Relaxed point defects in Ga2SbAs (P-4m2)

Each is one defect in a periodic cell, named by the atoms that it adds and removes. Nearby atoms may have rearranged, and its site needn't be the most stable one. Unless it was free, the lattice is the bulk crystal's, which may come from another functional.

Br in place of one Sb atom (As12BrGa24Sb11), relaxed in r2SCAN+rVV10:
48
Lattice="-4.1569 -8.3137 -5.8799 4.1569 -8.3137 5.8799 -8.3137 4.1569 5.8799" pbc="T T T"
Br -4.178 -8.28 -4.925
As -2 -10.429 -2.79
As -6.341 -6.178 -2.819
As -2.016 -6.168 -2.777
Ga -2.01 -12.546 -1.506
Ga -6.266 -8.303 -1.542
Ga -2.071 -8.303 -1.485
Ga -6.516 -4.102 -1.466
Ga -2.158 -4.075 -1.464
Sb -8.814 -4.138 -0.116
Sb -4.127 -12.486 0.015
Sb -4.183 -8.31 0.032
Sb -4.316 -4.144 0.031
Sb -0.02 -4.041 0.028
Ga -8.402 -6.173 1.487
Ga -8.414 -2.097 1.484
Ga -4.163 -2.008 1.515
Ga -4.14 -10.403 1.581
Ga 0.007 -10.442 1.563
Ga -4.171 -6.226 1.599
Ga 0.014 -6.187 1.568
Ga -0.006 -14.293 1.977
Ga 0.003 -2.272 1.954
As -6.291 -10.388 2.84
As -2.064 -10.412 2.949
As -6.303 -6.224 2.884
As -2.054 -6.239 2.941
As -6.303 -2.075 2.852
As -2.171 -2.118 3.05
Ga 2.821 -8.336 4.036
Ga -6.187 -8.337 4.204
Ga -6.252 -4.142 4.244
Ga -6.33 0.008 4.199
Ga -1.833 -8.328 4.293
Ga -2.095 -4.213 4.368
Sb -4.045 -8.379 5.726
Sb 0.428 -8.327 5.729
Sb -4.255 0.058 5.787
Sb -8.21 -8.413 5.894
Sb -8.281 -4.152 5.916
Sb -4.207 -4.181 5.872
Ga -4.201 -6.365 7.315
Ga -4.178 -1.999 7.321
Ga 0.03 -6.316 7.368
As -2.126 -6.298 8.666
As -6.199 -6.293 8.777
As -6.178 -2.042 8.77
Ga -2.809 -4.194 9.881

Br in place of one Sb atom (As12BrGa24Sb11, charge -2), loosely relaxed in r2SCAN+rVV10:
48
Lattice="-4.1569 -8.3137 -5.8799 4.1569 -8.3137 5.8799 -8.3137 4.1569 5.8799" pbc="T T T"
Br -4.101 -8.276 -4.896
As -6.28 -6.18 -2.836
Ga -2.039 -12.537 -1.562
Ga -2.095 -8.28 -1.57
Ga -6.228 -8.29 -1.533
Ga -6.461 -4.107 -1.469
Ga -2.187 -4.053 -1.535
Sb -8.722 -4.136 -0.106
Sb -4.109 -12.499 0.024
Sb -4.143 -8.305 0.038
Sb -0.003 -8.293 0.015
Sb -4.268 -4.141 0.046
Sb -0.043 -3.996 -0.037
Ga 0.029 -10.459 1.51
Ga -8.32 -6.162 1.495
Ga 0.018 -6.129 1.503
Ga -8.313 -2.108 1.486
Ga -4.116 -2.003 1.53
Ga -4.127 -10.408 1.59
Ga -4.129 -6.225 1.605
Ga 0.049 -2.275 1.929
Ga 0.051 -14.267 1.959
As -6.253 -10.417 2.883
As -2.023 -10.428 2.936
As -6.241 -6.234 2.919
As -2.016 -6.234 2.946
As -6.24 -2.078 2.895
As -10.261 -6.26 3.075
As -2.117 -2.113 3.059
As -10.261 -1.983 3.074
Ga 2.764 -8.323 4.054
Ga -6.153 -8.363 4.217
Ga -6.301 0.024 4.204
Ga -1.797 -8.343 4.299
Ga -6.258 -4.15 4.273
Ga -2.095 -4.212 4.385
Sb -4.011 -8.379 5.748
Sb 0.479 -8.368 5.71
Sb -8.228 -8.427 5.843
Sb -4.22 0.056 5.804
Sb -4.206 -4.186 5.911
Ga -4.146 -6.38 7.361
Ga 0.067 -6.364 7.356
Ga -4.153 -1.995 7.366
As -6.205 -6.31 8.734
As -2.058 -6.284 8.696
As -6.215 -2.003 8.737
Ga -2.872 -4.217 9.988

Br in place of one Sb atom (As12BrGa24Sb11, charge -1, atomic moments summing to 0.6 μB), relaxed in r2SCAN+rVV10:
48
Lattice="-4.1569 -8.3137 -5.8799 4.1569 -8.3137 5.8799 -8.3137 4.1569 5.8799" pbc="T T T"
Br -4.164 -8.281 -4.896
As -1.99 -10.424 -2.795
As -6.331 -6.174 -2.824
As -2.002 -6.156 -2.791
Ga -2.037 -12.547 -1.535
Ga -6.266 -8.297 -1.541
Ga -2.088 -8.293 -1.523
Ga -6.504 -4.099 -1.464
Ga -2.179 -4.063 -1.498
Sb -8.786 -4.139 -0.11
Sb -4.132 -12.496 0.019
Sb -4.176 -8.303 0.028
Sb 0.008 -8.307 0.032
Sb -4.302 -4.144 0.035
Sb -0.045 -4.023 0.002
Ga 0.012 -10.457 1.543
Ga -8.384 -6.173 1.49
Ga 0.007 -6.163 1.543
Ga -8.39 -2.099 1.484
Ga -4.162 -2.006 1.518
Ga -4.142 -10.401 1.578
Ga -4.167 -6.224 1.601
Ga 0.007 -2.276 1.947
Ga 0.002 -14.282 1.968
As -6.278 -10.398 2.853
As -2.057 -10.417 2.942
As -6.291 -6.228 2.898
As -2.05 -6.237 2.945
As -6.294 -2.075 2.868
As -2.166 -2.119 3.054
Ga 2.801 -8.332 4.064
Ga -6.185 -8.348 4.206
Ga -6.334 0.016 4.198
Ga -1.828 -8.335 4.299
Ga -6.27 -4.144 4.253
Ga -2.109 -4.214 4.378
Sb -4.044 -8.378 5.733
Sb 0.44 -8.349 5.72
Sb -4.256 0.056 5.792
Sb -8.232 -8.423 5.867
Sb -4.224 -4.182 5.89
Ga -4.188 -6.371 7.335
Ga -4.178 -1.996 7.343
Ga 0.033 -6.346 7.361
As -2.105 -6.29 8.677
As -6.209 -6.299 8.761
As -6.206 -2.031 8.758
Ga -2.826 -4.201 9.938

Br in place of one Sb atom (As24BrGa48Sb23, charge +2), relaxed in r2SCAN+rVV10:
96
Lattice="0 8.3137 11.7597 8.3137 -12.4706 0 8.3137 12.4706 0" pbc="T T T"
Sb 4.17 -4.162 0.002
Sb 8.312 -4.168 0
Sb 12.455 -4.161 0.002
Sb 4.153 0.007 0.043
Sb 8.31 0.007 0.006
Sb 12.469 0.007 0.041
Sb 4.168 4.169 0.003
Sb 8.312 4.176 -0.001
Sb 12.457 4.168 0.001
Ga 8.316 -6.25 1.571
Ga 4.179 -2.101 1.569
Ga 8.318 -2.083 1.562
Ga 12.457 -2.099 1.569
Ga 4.18 2.109 1.575
Ga 8.317 2.092 1.568
Ga 12.453 2.109 1.574
Ga 4.162 6.238 1.576
Ga 12.471 6.237 1.576
Ga 8.315 6.256 1.573
Ga 8.317 -10.238 1.703
Ga 8.316 10.241 1.699
As 6.237 -6.243 2.933
As 10.393 -6.244 2.93
As 6.246 -2.079 2.941
As 10.388 -2.079 2.941
As 6.245 2.085 2.95
As 6.24 6.242 2.937
As 10.391 6.243 2.935
As 2.108 2.049 2.96
As 10.385 2.085 2.95
As 14.525 2.054 2.955
As 6.211 10.416 2.957
As 10.42 10.418 2.953
Ga 6.228 -4.165 4.292
Ga 10.396 -4.166 4.291
Ga 6.234 -0.002 4.299
Ga 10.39 -0.001 4.3
Ga 2.072 4.166 4.308
Ga 6.239 4.167 4.308
Ga 10.382 4.168 4.307
Ga 14.55 4.167 4.309
Ga 6.246 8.301 4.311
Ga 10.378 8.304 4.307
Ga 2.079 -0.006 4.355
Ga 14.547 -0.002 4.352
Sb 8.312 -4.153 5.854
Sb 4.175 0.005 5.898
Sb 8.31 0.014 5.871
Sb 12.45 0.009 5.894
Sb 4.153 4.161 5.877
Sb 8.31 4.162 5.886
Sb 12.466 4.158 5.876
Sb 4.155 8.319 5.869
Sb 8.312 8.318 5.889
Sb 12.467 8.323 5.868
Sb 8.311 12.476 5.906
Sb 8.311 16.622 5.879
Ga 8.317 -6.222 7.41
Ga 8.318 -2.08 7.406
Ga 8.317 2.081 7.448
Ga 4.176 6.245 7.437
Ga 8.316 6.236 7.45
Ga 12.456 6.247 7.433
Ga 4.176 10.387 7.442
Ga 12.464 10.386 7.447
Ga 4.161 2.09 7.453
Ga 12.472 2.088 7.453
Ga 8.319 10.388 7.459
Ga 8.317 14.559 7.461
As 6.261 -2.057 8.806
As 10.377 -2.053 8.8
As 6.24 2.085 8.816
As 10.392 2.084 8.816
As 2.063 6.215 8.8
As 6.237 6.236 8.822
As 10.392 6.234 8.821
As 14.567 6.22 8.798
As 6.238 10.392 8.826
As 10.397 10.391 8.827
As 6.236 14.55 8.82
As 10.396 14.55 8.82
Ga 2.24 8.316 10.058
Ga 14.391 8.316 10.063
Ga 6.206 0.016 10.182
Ga 10.423 0.016 10.183
Ga 2.108 4.145 10.186
Ga 14.515 4.147 10.18
Ga 6.242 4.156 10.18
Ga 10.383 4.156 10.181
Ga 6.232 8.312 10.175
Ga 10.391 8.311 10.175
Ga 6.242 12.469 10.182
Ga 10.385 12.47 10.182
Br 8.314 -4.154 11.725
Sb 8.314 -0.017 11.719
Sb 8.309 16.65 11.716

Br in place of one Sb atom (As12BrGa24Sb11, charge +2), relaxed in HSE06:
48
Lattice="-4.1569 -8.3137 -5.8799 4.1569 -8.3137 5.8799 -8.3137 4.1569 5.8799" pbc="T T T"
As -6.268 -6.252 -2.912
Ga -2.093 -12.472 -1.565
Ga -2.121 -4.155 -1.565
Ga -6.248 -4.143 -1.563
Ga -6.226 -8.318 -1.539
Ga -2.085 -8.317 -1.531
Sb -4.154 -12.457 0.006
Sb -4.159 -8.311 0.024
Sb -8.332 -4.161 0.043
Sb -4.176 -4.165 0.018
Ga -4.14 -10.391 1.572
Ga -0.009 -10.397 1.566
Ga -8.299 -6.261 1.571
Ga -4.152 -6.238 1.582
Ga -0.008 -6.235 1.562
Ga -8.307 -2.054 1.563
Ga -4.173 -2.095 1.57
Ga -0.011 -14.379 1.706
Ga -0.004 -2.245 1.702
As -6.25 -10.368 2.92
As -2.07 -10.398 2.946
As -6.231 -6.235 2.942
As -2.066 -6.232 2.938
As -6.243 -2.082 2.941
As -10.365 -6.216 2.956
As -10.373 -2.099 2.957
As -2.104 -2.059 2.956
Ga -6.079 -12.468 4.169
Ga 1.933 -8.311 4.175
Ga -6.189 -8.303 4.299
Ga -2.038 -8.311 4.287
Ga -6.236 -4.16 4.295
Ga -2.061 -4.168 4.303
Ga -6.218 -0.01 4.292
Sb -8.293 -8.315 5.838
Sb -8.316 0 5.836
Sb -4.119 -8.316 5.868
Sb 0.02 -8.314 5.918
Sb -8.298 -4.159 5.88
Sb -4.153 -4.151 5.852
Sb -4.163 0.002 5.875
Ga -4.154 -6.226 7.394
Ga 0 -6.209 7.438
Ga -4.152 -2.086 7.407
As -6.21 -6.262 8.794
As -2.103 -6.257 8.799
As -6.208 -2.05 8.796
Br -4.161 -4.153 11.743

Br in place of one Sb atom (As12BrGa24Sb11), relaxed in HSE06:
48
Lattice="-4.1569 -8.3137 -5.8799 4.1569 -8.3137 5.8799 -8.3137 4.1569 5.8799" pbc="T T T"
Br -4.172 -8.285 -4.924
As -1.995 -10.431 -2.795
As -6.343 -6.172 -2.825
As -2.013 -6.164 -2.787
Ga -2.016 -12.547 -1.506
Ga -6.258 -8.296 -1.541
Ga -2.078 -8.3 -1.491
Ga -6.512 -4.105 -1.457
Ga -2.153 -4.071 -1.468
Sb -8.81 -4.138 -0.121
Sb -4.132 -12.494 0.018
Sb -4.181 -8.308 0.038
Sb -4.309 -4.128 0.03
Sb -0.017 -4.049 0.03
Ga -8.398 -6.171 1.48
Ga -8.407 -2.105 1.478
Ga -4.165 -1.999 1.514
Ga -4.136 -10.408 1.576
Ga 0.002 -10.434 1.563
Ga -4.176 -6.217 1.592
Ga 0.007 -6.194 1.567
Ga -0.007 -14.295 1.969
Ga 0.003 -2.276 1.952
As -6.284 -10.39 2.839
As -6.305 -6.229 2.888
As -2.062 -6.246 2.945
As -6.302 -2.073 2.857
As -2.066 -10.416 2.957
As -2.171 -2.115 3.049
Ga 2.815 -8.334 4.029
Ga -6.189 -8.343 4.212
Ga -6.249 -4.144 4.244
Ga -6.322 0.013 4.205
Ga -1.838 -8.333 4.307
Ga -2.099 -4.214 4.368
Sb -4.054 -8.378 5.734
Sb 0.426 -8.332 5.724
Sb -4.248 0.056 5.789
Sb -8.22 -8.402 5.898
Sb -8.283 -4.152 5.906
Sb -4.208 -4.183 5.879
Ga -4.195 -6.361 7.324
Ga -4.178 -2.004 7.328
Ga 0.029 -6.326 7.361
As -2.118 -6.292 8.67
As -6.205 -6.288 8.772
As -6.187 -2.045 8.766
Ga -2.798 -4.193 9.882

Br in place of one Sb atom (As12BrGa24Sb11, charge -1, atomic moments summing to 0.6 μB), relaxed in HSE06:
48
Lattice="-4.1569 -8.3137 -5.8799 4.1569 -8.3137 5.8799 -8.3137 4.1569 5.8799" pbc="T T T"
Br -4.161 -8.284 -4.892
As -1.991 -10.423 -2.805
As -6.335 -6.169 -2.834
As -2 -6.156 -2.804
Ga -2.043 -12.542 -1.535
Ga -6.255 -8.29 -1.541
Ga -2.097 -8.289 -1.527
Ga -6.492 -4.102 -1.457
Ga -2.172 -4.064 -1.502
Sb -8.766 -4.134 -0.113
Sb -4.136 -12.499 0.023
Sb -4.174 -8.305 0.034
Sb 0.002 -8.306 0.02
Sb -4.293 -4.132 0.037
Sb -0.039 -4.032 -0.003
Ga 0.006 -10.453 1.537
Ga -8.377 -6.165 1.484
Ga 0.002 -6.167 1.537
Ga -8.377 -2.105 1.482
Ga -4.166 -1.998 1.518
Ga -4.144 -10.404 1.576
Ga -4.17 -6.22 1.595
Ga 0.005 -2.282 1.941
Ga 0 -14.281 1.959
As -6.275 -10.401 2.851
As -2.058 -10.421 2.944
As -6.291 -6.231 2.902
As -2.055 -6.244 2.943
As -6.29 -2.076 2.881
As -2.166 -2.117 3.053
Ga -6.975 -12.514 4.071
Ga 2.784 -8.33 4.072
Ga -6.186 -8.355 4.21
Ga -6.318 0.023 4.203
Ga -1.842 -8.34 4.308
Ga -6.261 -4.148 4.262
Ga -2.108 -4.216 4.376
Sb -4.058 -8.378 5.741
Sb 0.421 -8.353 5.715
Sb -4.244 0.056 5.797
Sb -8.241 -8.414 5.866
Sb -4.214 -4.187 5.899
Ga -4.185 -6.372 7.347
Ga -4.18 -2 7.349
Ga 0.026 -6.352 7.353
As -2.097 -6.284 8.681
As -6.221 -6.301 8.756
As -6.217 -2.026 8.755

Br in place of one Sb atom (As12BrGa24Sb11, charge -2), relaxed in HSE06:
48
Lattice="-4.1569 -8.3137 -5.8799 4.1569 -8.3137 5.8799 -8.3137 4.1569 5.8799" pbc="T T T"
Br -4.12 -8.274 -4.881
As -6.286 -6.165 -2.832
Ga -2.046 -12.529 -1.564
Ga -2.088 -8.279 -1.569
Ga -6.221 -8.287 -1.541
Ga -2.172 -4.059 -1.542
Ga -6.449 -4.1 -1.449
Sb -8.71 -4.136 -0.103
Sb -4.112 -12.503 0.033
Sb -4.136 -8.297 0.033
Sb 0.003 -8.301 0.015
Sb -4.246 -4.141 0.044
Sb -0.034 -4.011 -0.04
Ga 0.023 -10.464 1.512
Ga -8.318 -6.16 1.489
Ga 0.015 -6.135 1.5
Ga -8.309 -2.112 1.484
Ga -4.122 -2.004 1.525
Ga -4.127 -10.401 1.582
Ga -4.135 -6.223 1.604
Ga 0.04 -14.258 1.95
Ga 0.045 -2.281 1.92
As -6.245 -10.42 2.877
As -2.028 -10.431 2.939
As -6.248 -6.235 2.924
As -2.02 -6.236 2.943
As -6.24 -2.077 2.9
As -10.265 -6.256 3.063
As -2.119 -2.12 3.056
As -10.27 -1.99 3.058
Ga -7.006 -12.531 4.128
Ga 2.759 -8.322 4.063
Ga -6.157 -8.368 4.217
Ga -6.285 0.032 4.204
Ga -1.813 -8.345 4.304
Ga -6.247 -4.15 4.281
Ga -2.092 -4.215 4.388
Sb -4.025 -8.382 5.749
Sb 0.457 -8.375 5.704
Sb -8.237 -8.416 5.838
Sb -4.21 0.058 5.803
Sb -4.198 -4.185 5.924
Ga 0.066 -6.372 7.35
Ga -4.146 -6.383 7.366
Ga -4.154 -1.991 7.374
As -6.212 -6.313 8.731
As -2.049 -6.276 8.691
As -6.224 -1.996 8.736

Mn in place of one Ga atom (As12Ga23MnSb12, charge +4, atomic moments summing to 2.6 μB), loosely relaxed in r2SCAN+rVV10:
48
Lattice="-4.1569 -8.3137 -5.8799 4.1569 -8.3137 5.8799 -8.3137 4.1569 5.8799" pbc="T T T"
Mn -4.153 -6.221 -4.104
As -6.311 -6.242 -2.995
Ga -2.083 -12.494 -1.588
Ga -6.244 -8.333 -1.605
Ga -2.058 -8.32 -1.609
Ga -6.241 -4.161 -1.617
Ga -2.065 -4.151 -1.6
Sb 0.012 -12.547 0.04
Sb -4.153 -8.31 -0.047
Sb -8.32 -4.174 -0.03
Sb -4.164 -4.168 -0.032
Sb 0.019 -16.542 0.055
Ga -4.145 -10.388 1.588
Ga 0.004 -10.408 1.609
Ga -4.168 -6.251 1.608
Ga -8.321 -6.245 1.616
Ga 0.001 -6.236 1.569
Ga -8.227 -2.079 1.583
Ga -4.138 -2.085 1.592
Ga 0.016 -2.061 1.608
As -6.225 -10.378 2.917
As -2.086 -10.396 2.934
As -6.245 -6.242 2.94
As -2.074 -6.238 2.915
As -10.307 -2.081 2.896
As -6.192 -2.083 2.943
As -2.068 -2.085 2.928
As 2.077 -10.373 2.959
As -10.38 -6.251 2.955
Ga -6.238 -12.438 4.276
Ga -6.238 -8.325 4.296
Ga -2.074 -8.311 4.261
Ga 2.088 -8.287 4.295
Ga -6.247 -4.163 4.292
Ga -2.083 -4.166 4.265
Ga -6.255 -0.007 4.302
Sb -4.141 -8.303 5.848
Sb -4.154 -4.151 5.84
Sb -4.163 0.005 5.839
Sb -0.009 -8.311 5.866
Sb -8.308 -4.178 5.865
Sb -0.013 -4.163 5.864
Sb -8.314 0.025 5.869
Ga -4.191 -6.224 7.479
Ga -0.108 -6.231 7.485
Ga -4.153 -2.079 7.485
As -2.143 -6.228 8.843
As -6.237 -2.075 8.806

Mn in place of one Ga atom (As12Ga23MnSb12, charge +2, atomic moments summing to 2.6 μB), loosely relaxed in r2SCAN+rVV10:
48
Lattice="-4.1569 -8.3137 -5.8799 4.1569 -8.3137 5.8799 -8.3137 4.1569 5.8799" pbc="T T T"
Mn -4.153 -6.223 -4.095
As -6.313 -6.238 -2.989
Ga -2.096 -12.496 -1.575
Ga -6.25 -8.33 -1.599
Ga -2.07 -8.322 -1.588
Ga -6.245 -4.157 -1.615
Ga -2.083 -4.151 -1.578
Sb 0.02 -12.547 0.046
Sb -4.159 -8.309 -0.031
Sb -8.313 -4.17 0.009
Sb -4.172 -4.167 -0.01
Sb 0.024 -16.543 0.058
Ga -4.154 -10.382 1.54
Ga -8.228 -2.079 1.542
Ga -4.151 -2.081 1.544
Ga 0.004 -10.406 1.627
Ga -8.315 -6.251 1.566
Ga -4.175 -6.25 1.558
Ga -0.003 -6.234 1.588
Ga 0.014 -2.057 1.629
As -6.225 -10.383 2.918
As -2.097 -10.391 2.933
As -6.247 -6.246 2.939
As -2.088 -6.236 2.919
As -10.303 -2.083 2.902
As -6.197 -2.086 2.947
As -2.083 -2.083 2.93
As 2.094 -10.379 2.963
As -10.364 -6.249 2.96
Ga -6.214 -12.443 4.27
Ga -6.219 -8.329 4.282
Ga -2.08 -8.309 4.268
Ga 2.068 -8.29 4.312
Ga -6.226 -4.169 4.278
Ga -2.089 -4.162 4.272
Ga -6.238 -0.009 4.291
Sb -4.139 -8.309 5.879
Sb -0.018 -8.304 5.886
Sb -8.294 -4.175 5.869
Sb -4.152 -4.157 5.876
Sb -0.018 -4.156 5.879
Sb -8.308 0.025 5.876
Sb -4.162 0.003 5.872
Ga -4.182 -6.229 7.434
Ga -0.109 -6.225 7.438
Ga -4.149 -2.079 7.434
As -2.138 -6.23 8.845
As -6.223 -2.078 8.807

Mn in place of one Ga atom (As12Ga23MnSb12, atomic moments summing to 3.8 μB), relaxed in r2SCAN+rVV10:
48
Lattice="-4.1569 -8.3137 -5.8799 4.1569 -8.3137 5.8799 -8.3137 4.1569 5.8799" pbc="T T T"
As -6.309 -6.235 -2.943
Ga -2.097 -12.476 -1.597
Ga -6.268 -8.296 -1.572
Ga -2.046 -8.295 -1.551
Ga -6.271 -4.179 -1.57
Ga -2.058 -4.172 -1.557
Sb -8.328 -8.31 0.018
Sb -4.161 -8.305 -0.022
Sb -4.163 -4.156 -0.015
Sb -8.328 -4.142 0.02
Sb 0.013 -4.117 0.018
Ga -4.152 -10.39 1.535
Ga -0.003 -10.464 1.603
Ga -8.314 -6.226 1.571
Ga -4.16 -6.232 1.551
Ga 0 -6.232 1.578
Ga -8.277 -2.075 1.596
Ga -4.145 -2.078 1.554
Ga 0.012 -2.002 1.602
Mn 0.002 -14.534 1.709
As -6.223 -10.397 2.909
As -2.094 -10.413 2.938
As 2.082 -10.418 2.948
As -6.231 -6.236 2.932
As -2.084 -6.238 2.927
As -6.203 -2.081 2.948
As -2.078 -2.063 2.94
As -10.378 -6.21 2.956
As -10.326 -2.076 2.956
Ga -6.222 -12.467 4.278
Ga -6.208 -8.326 4.272
Ga -2.077 -8.32 4.284
Ga 2.057 -8.322 4.288
Ga -6.224 -4.164 4.297
Ga -2.072 -4.156 4.285
Ga -6.234 0 4.302
Sb -8.315 -12.383 5.836
Sb -8.306 -8.385 5.821
Sb -4.146 -8.327 5.876
Sb -0.012 -8.311 5.873
Sb -8.289 -4.196 5.897
Sb -4.147 -4.158 5.871
Sb -0.006 -4.168 5.872
Ga -4.178 -6.241 7.432
Ga -4.162 -2.083 7.442
Ga -0.05 -6.24 7.457
As -2.116 -6.241 8.817
As -6.241 -2.088 8.808

Mn in place of one Ga atom (As12Ga23MnSb12, charge -2, atomic moments summing to 3.8 μB), loosely relaxed in r2SCAN+rVV10:
48
Lattice="-4.1569 -8.3137 -5.8799 4.1569 -8.3137 5.8799 -8.3137 4.1569 5.8799" pbc="T T T"
As -6.308 -6.239 -2.957
Ga -2.058 -12.444 -1.589
Ga -6.278 -8.292 -1.592
Ga -2.036 -8.285 -1.578
Ga -6.296 -4.18 -1.602
Ga -2.047 -4.188 -1.58
Sb -0.033 -16.565 0.029
Sb -0.013 -12.521 0.012
Sb -4.158 -8.304 -0.032
Sb -4.169 -4.158 -0.042
Sb 0.013 -4.156 0.029
Sb -8.344 -4.137 0.004
Ga -4.167 -10.388 1.54
Ga 0.007 -10.429 1.538
Ga -4.157 -6.226 1.542
Ga -4.123 -2.083 1.543
Ga 0.03 -2.041 1.542
Ga -8.311 -6.215 1.564
Ga 0.021 -6.236 1.584
Ga -8.255 -2.075 1.586
Mn 0.027 -14.536 1.746
As -6.228 -10.388 2.939
As -2.081 -10.403 2.916
As 2.075 -10.431 2.938
As -10.375 -6.201 2.944
As -6.22 -6.23 2.933
As -2.078 -6.237 2.928
As -6.175 -2.084 2.94
As -2.055 -2.072 2.93
As 2.086 -6.243 2.963
As -10.288 -2.079 2.954
Ga -6.298 -12.472 4.311
Ga 2.088 -8.35 4.293
Ga -6.273 -8.305 4.303
Ga -2.091 -8.327 4.279
Ga -6.233 -4.159 4.294
Ga -2.081 -4.152 4.287
Ga -6.248 -0.006 4.301
Sb -4.16 -8.327 5.868
Sb -0.009 -8.311 5.865
Sb -8.288 -4.161 5.904
Sb -4.152 -4.158 5.884
Sb 0.001 -4.168 5.871
Sb -4.174 -0.002 5.901
Ga -4.18 -6.252 7.439
Ga -0.06 -6.243 7.46
Ga -4.163 -2.082 7.463
As -2.122 -6.241 8.83

Mn in place of one Ga atom (As12Ga23MnSb12, charge -1, atomic moments summing to 4.4 μB), loosely relaxed in r2SCAN+rVV10:
48
Lattice="-4.1569 -8.3137 -5.8799 4.1569 -8.3137 5.8799 -8.3137 4.1569 5.8799" pbc="T T T"
As -2.081 -10.37 -2.939
As -6.318 -6.239 -2.931
Ga -2.051 -12.449 -1.582
Ga -6.271 -8.298 -1.576
Ga -2.036 -8.294 -1.567
Ga -6.278 -4.174 -1.583
Ga -2.046 -4.179 -1.574
Sb -0.004 -16.588 -0.003
Sb -4.157 -8.308 -0.024
Sb -4.16 -4.151 -0.032
Sb 0.013 -4.152 0.02
Sb -8.331 -4.137 0.012
Ga -4.165 -10.39 1.548
Ga -0.004 -10.423 1.538
Ga -4.156 -6.225 1.544
Ga 0.013 -2.042 1.541
Ga -8.32 -6.219 1.571
Ga 0.011 -6.231 1.577
Ga -8.284 -2.072 1.596
Ga -4.135 -2.08 1.554
Mn -0.005 -14.538 1.703
As -6.233 -10.396 2.935
As -2.085 -10.403 2.924
As 2.061 -10.419 2.932
As -6.225 -6.232 2.926
As -2.08 -6.235 2.929
As -6.198 -2.082 2.939
As -2.064 -2.071 2.933
As 2.075 -6.242 2.958
As -10.323 -2.08 2.959
Ga -6.258 -12.484 4.303
Ga -6.246 -8.305 4.295
Ga -2.079 -8.323 4.285
Ga 2.096 -8.347 4.297
Ga -6.228 -4.161 4.299
Ga -2.07 -4.152 4.291
Ga -6.238 -0.004 4.303
Sb -8.304 -8.342 5.868
Sb -4.153 -8.324 5.87
Sb 0 -8.316 5.865
Sb -8.289 -4.158 5.902
Sb -4.148 -4.157 5.878
Sb 0.007 -4.167 5.872
Sb -4.171 -0.004 5.904
Ga -4.185 -6.246 7.437
Ga -0.047 -6.246 7.456
Ga -4.169 -2.084 7.463
As -2.114 -6.245 8.812

Mn in place of one Ga atom (As12Ga23MnSb12, charge +1, atomic moments summing to 3.2 μB), loosely relaxed in r2SCAN+rVV10:
48
Lattice="-4.1569 -8.3137 -5.8799 4.1569 -8.3137 5.8799 -8.3137 4.1569 5.8799" pbc="T T T"
Mn -4.155 -6.226 -4.097
As -6.325 -6.244 -2.989
Ga -2.101 -12.497 -1.562
Ga -6.264 -8.323 -1.59
Ga -2.071 -8.312 -1.59
Ga -6.263 -4.17 -1.604
Ga -2.076 -4.158 -1.578
Sb 0.022 -16.555 0.032
Sb -4.164 -8.306 -0.037
Sb -8.311 -4.167 0.002
Sb -4.171 -4.168 -0.035
Ga -4.159 -10.379 1.543
Ga -4.164 -6.24 1.546
Ga -8.219 -2.08 1.54
Ga -4.136 -2.087 1.533
Ga -0.002 -10.411 1.623
Ga -8.305 -6.241 1.566
Ga 0.004 -6.231 1.585
Ga 0.022 -2.051 1.628
As -6.225 -10.386 2.924
As -2.1 -10.397 2.93
As -6.231 -6.241 2.934
As -2.083 -6.238 2.915
As -10.285 -2.08 2.886
As -6.184 -2.085 2.938
As -2.077 -2.082 2.931
As 2.083 -10.378 2.962
As -10.359 -6.247 2.963
Ga -6.224 -12.449 4.298
Ga -6.224 -8.323 4.292
Ga -2.081 -8.313 4.275
Ga 2.062 -8.289 4.33
Ga -6.219 -4.165 4.281
Ga -2.086 -4.164 4.278
Ga -6.234 -0.009 4.298
Sb -8.291 -8.382 5.9
Sb -4.139 -8.306 5.87
Sb -0.025 -8.301 5.882
Sb -8.299 -4.173 5.862
Sb -4.152 -4.158 5.879
Sb -0.024 -4.161 5.886
Sb -8.308 0.027 5.871
Sb -4.168 0.001 5.882
Ga -4.188 -6.234 7.44
Ga -4.146 -2.08 7.443
Ga -0.115 -6.231 7.459
As -2.147 -6.23 8.845
As -6.227 -2.079 8.813

Mn in place of one Ga atom (As12Ga23MnSb12, atomic moments summing to 3.9 μB), relaxed in HSE06:
48
Lattice="-4.1569 -8.3137 -5.8799 4.1569 -8.3137 5.8799 -8.3137 4.1569 5.8799" pbc="T T T"
As -6.331 -6.232 -2.922
Ga -2.098 -12.47 -1.602
Ga -6.27 -8.293 -1.565
Ga -2.051 -8.294 -1.552
Ga -6.278 -4.177 -1.557
Ga -2.053 -4.167 -1.547
Sb -4.161 -8.305 -0.021
Sb -4.162 -4.158 -0.015
Sb -8.333 -4.136 0.033
Ga -4.154 -10.388 1.535
Ga -4.156 -6.233 1.546
Ga -0.007 -10.467 1.599
Ga -8.316 -6.231 1.569
Ga -0.004 -6.236 1.574
Ga -8.275 -2.067 1.598
Ga -4.142 -2.08 1.55
Ga 0.007 -2.001 1.597
Mn 0.002 -14.543 1.708
As -6.225 -10.398 2.912
As -2.096 -10.415 2.939
As 2.077 -10.423 2.94
As -10.385 -6.206 2.947
As -6.226 -6.229 2.925
As -2.084 -6.238 2.931
As 2.067 -6.243 2.929
As -6.198 -2.08 2.947
As -2.079 -2.06 2.941
As -10.302 -2.07 2.976
Ga -6.215 -12.472 4.277
Ga -6.208 -8.318 4.267
Ga -2.077 -8.323 4.29
Ga 2.055 -8.326 4.28
Ga -6.219 -4.161 4.301
Ga -2.067 -4.153 4.291
Ga -6.228 0.003 4.304
Sb -8.316 -12.41 5.806
Sb -8.308 -8.364 5.798
Sb -4.154 -8.326 5.873
Sb -0.004 -8.311 5.872
Sb -8.293 -4.2 5.895
Sb -4.144 -4.162 5.875
Sb 0.001 -4.167 5.876
Sb -8.296 0.04 5.902
Sb -4.17 -0.006 5.905
Ga -4.177 -6.244 7.432
Ga -4.166 -2.089 7.446
Ga -0.045 -6.241 7.453
As -2.112 -6.242 8.81
